Relaxed crystal structures

EuZn7Ni8(CN)32 (P-42m), relaxed in r2SCAN:
{"group": "P-42m", "cell": {"a": 10.606, "c": 13.001}, "sites": [["Eu", "1a", 0, 0, 0], ["Zn", "1d", 0.5, 0.5, 0], ["Zn", "2e", 0.5, 0, 0], ["Zn", "1c", 0, 0, 0.5], ["Zn", "1b", 0.5, 0.5, 0.5], ["Zn", "2f", 0.5, 0, 0.5], ["Ni", "4n", 0.2567, 0.2567, 0.2579], ["Ni", "4n", 0.2512, 0.2512, 0.7497], ["N", "4n", 0.1435, 0.1435, 0.0732], ["C", "4n", 0.1836, 0.1836, 0.1495], ["N", "4n", 0.3992, 0.3992, 0.0965], ["C", "4n", 0.3461, 0.3461, 0.1613], ["N", "4n", 0.1047, 0.1047, 0.4085], ["C", "4n", 0.1636, 0.1636, 0.3507], ["N", "4n", 0.3942, 0.3942, 0.4197], ["C", "4n", 0.3382, 0.3382, 0.359], ["N", "8o", 0.3962, 0.1054, 0.9084], ["N", "8o", 0.3951, 0.1052, 0.5907], ["C", "8o", 0.3393, 0.163, 0.8485], ["C", "8o", 0.3386, 0.1628, 0.6508]]}

LiGdZn6Ni8(CN)32 (P222), relaxed in r2SCAN:
{"group": "P222", "cell": {"a": 7.568, "b": 12.642, "c": 13.413}, "sites": [["Gd", "1a", 0, 0, 0], ["Li", "1b", 0.5, 0, 0], ["Zn", "1c", 0, 0.5, 0], ["Zn", "1d", 0, 0, 0.5], ["Zn", "1e", 0.5, 0.5, 0], ["Zn", "1f", 0.5, 0, 0.5], ["Zn", "1g", 0, 0.5, 0.5], ["Zn", "1h", 0.5, 0.5, 0.5], ["Ni", "4u", 0.2653, 0.257, 0.2608], ["Ni", "4u", 0.2418, 0.2475, 0.7505], ["N", "4u", 0.1178, 0.125, 0.1022], ["C", "4u", 0.183, 0.1742, 0.1646], ["N", "4u", 0.3848, 0.4036, 0.0976], ["C", "4u", 0.3415, 0.3485, 0.1623], ["N", "4u", 0.1244, 0.0995, 0.4091], ["C", "4u", 0.1807, 0.1613, 0.3536], ["N", "4u", 0.3677, 0.4086, 0.4167], ["C", "4u", 0.3312, 0.3474, 0.3565], ["N", "4u", 0.3105, 0.0854, 0.9104], ["C", "4u", 0.2903, 0.149, 0.8485], ["N", "4u", 0.1213, 0.4017, 0.9072], ["C", "4u", 0.1675, 0.3417, 0.8473], ["N", "4u", 0.378, 0.0974, 0.5941], ["C", "4u", 0.3245, 0.1553, 0.6541], ["N", "4u", 0.1171, 0.4011, 0.5946], ["C", "4u", 0.17, 0.3424, 0.6538]]}

ZnNi(CN)4 (P42/mcm), no spin, relaxed in r2SCAN:
{"group": "P4_2/mcm", "cell": {"a": 5.231, "c": 12.982}, "sites": [["Zn", "2b", 0, 0, 0.25], ["Ni", "2c", 0.5, 0.5, 0], ["C", "8o", 0.3243, 0.3243, 0.0989], ["N", "8o", 0.2108, 0.2108, 0.1603]]}

Zn7Ni8Mn(CN)32 (P-42m), relaxed in r2SCAN:
{"group": "P-42m", "cell": {"a": 10.479, "c": 13.021}, "sites": [["Mn", "1a", 0, 0, 0], ["Zn", "1d", 0.5, 0.5, 0], ["Zn", "2e", 0.5, 0, 0], ["Zn", "1c", 0, 0, 0.5], ["Zn", "1b", 0.5, 0.5, 0.5], ["Zn", "2f", 0.5, 0, 0.5], ["Ni", "4n", 0.2518, 0.2518, 0.2523], ["Ni", "4n", 0.25, 0.25, 0.75], ["N", "4n", 0.1089, 0.1089, 0.0922], ["C", "4n", 0.1653, 0.1653, 0.1539], ["N", "4n", 0.3953, 0.3953, 0.091], ["C", "4n", 0.3395, 0.3395, 0.1532], ["N", "4n", 0.1057, 0.1057, 0.4106], ["C", "4n", 0.1631, 0.1631, 0.3503], ["N", "4n", 0.3949, 0.3949, 0.4123], ["C", "4n", 0.3386, 0.3386, 0.3509], ["N", "8o", 0.3946, 0.1054, 0.91], ["N", "8o", 0.3946, 0.1053, 0.5901], ["C", "8o", 0.3379, 0.162, 0.8488], ["C", "8o", 0.3379, 0.162, 0.6512]]}

EuZn7Ni8(CN)32 (I-42m), relaxed in r2SCAN:
{"group": "I-42m", "cell": {"a": 10.587, "c": 26.169}, "sites": [["Eu", "2a", 0, 0, 0], ["Zn", "2b", 0, 0, 0.5], ["Zn", "4e", 0, 0, 0.2388], ["Zn", "4c", 0, 0.5, 0], ["Zn", "4d", 0, 0.5, 0.25], ["Ni", "8i", 0.2671, 0.2671, 0.1311], ["Ni", "8i", 0.2514, 0.2514, 0.875], ["N", "8i", 0.1373, 0.1373, 0.0461], ["C", "8i", 0.188, 0.188, 0.0795], ["N", "8i", 0.4011, 0.4011, 0.0475], ["C", "8i", 0.3527, 0.3527, 0.0819], ["N", "8i", 0.1077, 0.1077, 0.1986], ["C", "8i", 0.1723, 0.1723, 0.1744], ["N", "8i", 0.3973, 0.3973, 0.2167], ["C", "8i", 0.3469, 0.3469, 0.1833], ["N", "16j", 0.3951, 0.1053, 0.9544], ["N", "16j", 0.3963, 0.1064, 0.7956], ["C", "16j", 0.3389, 0.1626, 0.9243], ["C", "16j", 0.3396, 0.1634, 0.8256]]}

EuCdZn6Ni8(CN)32 (I-4), relaxed in r2SCAN:
{"group": "I-4", "cell": {"a": 10.627, "c": 26.371}, "sites": [["Eu", "2a", 0, 0, 0], ["Zn", "2b", 0, 0, 0.5], ["Zn", "4e", 0, 0, 0.2391], ["Zn", "4f", 0, 0.5, 0.0049], ["Cd", "2c", 0, 0.5, 0.25], ["Zn", "2d", 0, 0.5, 0.75], ["Ni", "8g", 0.2707, 0.2632, 0.1312], ["N", "8g", 0.1482, 0.1201, 0.0485], ["C", "8g", 0.1964, 0.1768, 0.0807], ["N", "8g", 0.4026, 0.3996, 0.0478], ["C", "8g", 0.355, 0.3498, 0.0819], ["N", "8g", 0.1102, 0.1063, 0.199], ["C", "8g", 0.1754, 0.1694, 0.1747], ["N", "8g", 0.3961, 0.3996, 0.2161], ["C", "8g", 0.347, 0.3477, 0.183], ["Ni", "8g", 0.2599, 0.7562, 0.1219], ["N", "8g", 0.1177, 0.6155, 0.2013], ["C", "8g", 0.174, 0.6712, 0.1711], ["N", "8g", 0.4001, 0.8958, 0.2031], ["C", "8g", 0.3471, 0.8424, 0.1713], ["N", "8g", 0.1056, 0.6079, 0.0479], ["C", "8g", 0.1672, 0.6669, 0.0752], ["N", "8g", 0.3984, 0.8947, 0.0403], ["C", "8g", 0.3448, 0.8408, 0.0717]]}

EuZn7Ni8(CN)32 (C2), relaxed in r2SCAN:
{"group": "C2", "cell": {"a": 23.292, "b": 9.342, "c": 13.029, "beta": 106.24}, "sites": [["Eu", "2a", 0, -0.1334, 0], ["Zn", "2a", 0, 0.4223, 0], ["Zn", "4c", 0.2425, -0.0702, -0.0065], ["Zn", "4c", 0.1132, 0.0597, 0.4832], ["Zn", "4c", 0.1278, 0.5813, 0.5004], ["Ni", "4c", 0.93, 0.2619, 0.2442], ["N", "4c", 0.9571, 0.0369, 0.1022], ["C", "4c", 0.9452, 0.1268, 0.1544], ["N", "4c", 0.8154, 0.3426, 0.083], ["C", "4c", 0.8598, 0.3113, 0.1453], ["N", "4c", 0.0442, 0.1609, 0.3952], ["C", "4c", 0.0001, 0.2053, 0.3391], ["N", "4c", 0.9031, 0.4682, 0.4], ["C", "4c", 0.9146, 0.3905, 0.3394], ["Ni", "4c", 0.2062, 0.7381, 0.2755], ["N", "4c", 0.0872, 0.757, 0.1174], ["C", "4c", 0.1339, 0.7503, 0.179], ["N", "4c", 0.2375, 0.5443, 0.1173], ["C", "4c", 0.2271, 0.6175, 0.1816], ["N", "4c", 0.1538, 0.9426, 0.4007], ["C", "4c", 0.1775, 0.8643, 0.3568], ["N", "4c", 0.3239, 0.6827, 0.4331], ["C", "4c", 0.2786, 0.7119, 0.373], ["Ni", "4c", 0.1858, 0.253, 0.249], ["N", "4c", 0.0687, 0.3232, 0.0913], ["C", "4c", 0.1139, 0.2947, 0.1522], ["N", "4c", 0.214, 0.0501, 0.0923], ["C", "4c", 0.203, 0.1276, 0.1535], ["N", "4c", 0.1558, 0.4593, 0.4016], ["C", "4c", 0.168, 0.3796, 0.343], ["N", "4c", 0.3022, 0.1791, 0.4082], ["C", "4c", 0.2575, 0.2096, 0.3467], ["Ni", "4c", 0.9401, 0.746, 0.252], ["N", "4c", 0.9713, 0.5516, 0.0944], ["C", "4c", 0.959, 0.6265, 0.1559], ["N", "4c", 0.8239, 0.8132, 0.0904], ["C", "4c", 0.868, 0.7848, 0.1544], ["N", "4c", 0.0582, 0.6799, 0.4083], ["C", "4c", 0.0127, 0.7076, 0.348], ["N", "4c", 0.9109, 0.9401, 0.4127], ["C", "4c", 0.9218, 0.8659, 0.3495]]}

EuZn7Ni8(CN)32 (I-42m), relaxed in HSEsol:
{"group": "I-42m", "cell": {"a": 10.649, "c": 25.9}, "sites": [["Eu", "2a", 0, 0, 0], ["Zn", "2b", 0, 0, 0.5], ["Zn", "4e", 0, 0, 0.2385], ["Zn", "4c", 0, 0.5, 0], ["Zn", "4d", 0, 0.5, 0.25], ["Ni", "8i", 0.267, 0.267, 0.1313], ["Ni", "8i", 0.2516, 0.2516, 0.875], ["N", "8i", 0.1379, 0.1379, 0.0458], ["C", "8i", 0.1885, 0.1885, 0.0791], ["N", "8i", 0.4021, 0.4021, 0.0481], ["C", "8i", 0.3529, 0.3529, 0.082], ["N", "8i", 0.1075, 0.1075, 0.1983], ["C", "8i", 0.172, 0.172, 0.1746], ["N", "8i", 0.3981, 0.3981, 0.2167], ["C", "8i", 0.3468, 0.3468, 0.1839], ["N", "16j", 0.3957, 0.1049, 0.9542], ["N", "16j", 0.3968, 0.106, 0.7958], ["C", "16j", 0.3392, 0.1626, 0.9245], ["C", "16j", 0.3399, 0.1634, 0.8253]]}

ZnNi(CN)4 (P42/mcm), relaxed in HSEsol:
{"group": "P4_2/mcm", "cell": {"a": 5.253, "c": 12.871}, "sites": [["Zn", "2b", 0, 0, 0.25], ["Ni", "2c", 0.5, 0.5, 0], ["C", "8o", 0.324, 0.324, 0.0993], ["N", "8o", 0.2098, 0.2098, 0.1597]]}

NaGdZn6Ni8(CN)32 (I-4), relaxed in r2SCAN:
{"group": "I-4", "cell": {"a": 10.614, "c": 26.421}, "sites": [["Gd", "2a", 0, 0, 0], ["Zn", "2b", 0, 0, 0.5], ["Zn", "4e", 0, 0, 0.2429], ["Zn", "4f", 0, 0.5, 0.0088], ["Na", "2c", 0, 0.5, 0.25], ["Zn", "2d", 0, 0.5, 0.75], ["Ni", "8g", 0.2612, 0.2618, 0.1294], ["N", "8g", 0.1221, 0.1226, 0.0501], ["C", "8g", 0.1776, 0.1787, 0.0807], ["N", "8g", 0.3997, 0.3989, 0.0473], ["C", "8g", 0.3483, 0.3481, 0.0801], ["N", "8g", 0.1073, 0.1069, 0.2008], ["C", "8g", 0.1693, 0.1699, 0.1752], ["N", "8g", 0.3998, 0.3953, 0.212], ["C", "8g", 0.3458, 0.3438, 0.1802], ["Ni", "8g", 0.2646, 0.7626, 0.12], ["N", "8g", 0.1338, 0.6212, 0.202], ["C", "8g", 0.1852, 0.6768, 0.1705], ["N", "8g", 0.4002, 0.8992, 0.2027], ["C", "8g", 0.3497, 0.8481, 0.1697], ["N", "8g", 0.1076, 0.609, 0.0494], ["C", "8g", 0.1703, 0.67, 0.0757], ["N", "8g", 0.3941, 0.8999, 0.0361], ["C", "8g", 0.3441, 0.8474, 0.0689]]}

EuZn7Ni8(CN)32 (I222), relaxed in r2SCAN:
{"group": "I222", "cell": {"a": 8.464, "b": 12.172, "c": 26.539}, "sites": [["Eu", "2a", 0, 0, 0], ["Zn", "2b", 0.5, 0, 0], ["Zn", "2c", 0, 0, 0.5], ["Zn", "2d", 0, 0.5, 0], ["Zn", "4i", 0, 0, 0.2386], ["Zn", "4j", 0, 0.5, 0.2498], ["Ni", "8k", 0.2716, 0.2665, 0.1314], ["N", "8k", 0.1514, 0.1244, 0.0498], ["C", "8k", 0.2003, 0.1801, 0.0816], ["N", "8k", 0.387, 0.408, 0.0477], ["C", "8k", 0.3458, 0.357, 0.0821], ["N", "8k", 0.1254, 0.0999, 0.1987], ["C", "8k", 0.1858, 0.167, 0.1746], ["N", "8k", 0.3825, 0.407, 0.2158], ["C", "8k", 0.3402, 0.3531, 0.1826], ["Ni", "8k", 0.2518, 0.2505, 0.8753], ["N", "8k", 0.3786, 0.0968, 0.9542], ["C", "8k", 0.3294, 0.157, 0.9241], ["N", "8k", 0.116, 0.4006, 0.9541], ["C", "8k", 0.1686, 0.342, 0.924], ["N", "8k", 0.389, 0.1003, 0.7968], ["C", "8k", 0.3357, 0.1592, 0.8266], ["N", "8k", 0.1165, 0.401, 0.7964], ["C", "8k", 0.1703, 0.3427, 0.8264]]}

EuZn7Ni8(CN)32 (C2), relaxed in r2SCAN:
{"group": "I2", "cell": {"a": 9.499, "b": 11.515, "c": 25.555, "beta": 100.89}, "sites": [["Eu", "2a", 0, -0.0548, 0], ["Zn", "2b", 0.5, -0.0409, 0], ["Zn", "2b", 0, -0.0241, 0.5], ["Zn", "2a", 0, 0.4525, 0], ["Zn", "4c", 0.0127, 0.0412, 0.2438], ["Zn", "4c", 0.0058, 0.5408, 0.2507], ["Ni", "4c", 0.2613, 0.2631, 0.125], ["N", "4c", 0.1752, 0.0872, 0.0399], ["C", "4c", 0.2094, 0.1552, 0.0734], ["N", "4c", 0.4121, 0.3817, 0.0479], ["C", "4c", 0.357, 0.3373, 0.0793], ["N", "4c", 0.0971, 0.1304, 0.1936], ["C", "4c", 0.1603, 0.1838, 0.1674], ["N", "4c", 0.3578, 0.4377, 0.2102], ["C", "4c", 0.3176, 0.3709, 0.1769], ["Ni", "4c", 0.737, 0.7467, 0.135], ["N", "4c", 0.9501, 0.8301, 0.0726], ["C", "4c", 0.8623, 0.7977, 0.0952], ["N", "4c", 0.6265, 0.5763, 0.0492], ["C", "4c", 0.6697, 0.64, 0.0835], ["N", "4c", 0.865, 0.9367, 0.2074], ["C", "4c", 0.8098, 0.8612, 0.1814], ["N", "4c", 0.5637, 0.645, 0.209], ["C", "4c", 0.6261, 0.6879, 0.1794], ["Ni", "4c", 0.2524, 0.2505, 0.8738], ["N", "4c", 0.3814, 0.0618, 0.9484], ["C", "4c", 0.3294, 0.1351, 0.9202], ["N", "4c", 0.1003, 0.3586, 0.9545], ["C", "4c", 0.1594, 0.3152, 0.9238], ["N", "4c", 0.4048, 0.1399, 0.7941], ["C", "4c", 0.3455, 0.1852, 0.8242], ["N", "4c", 0.1202, 0.436, 0.798], ["C", "4c", 0.174, 0.3646, 0.8269], ["Ni", "4c", 0.7542, 0.7496, 0.8771], ["N", "4c", 0.6143, 0.8622, 0.9601], ["C", "4c", 0.6685, 0.8172, 0.9283], ["N", "4c", 0.8747, 0.5583, 0.9518], ["C", "4c", 0.8246, 0.631, 0.9229], ["N", "4c", 0.6273, 0.9364, 0.8009], ["C", "4c", 0.6795, 0.8653, 0.8303], ["N", "4c", 0.894, 0.636, 0.7944], ["C", "4c", 0.8388, 0.681, 0.8257]]}
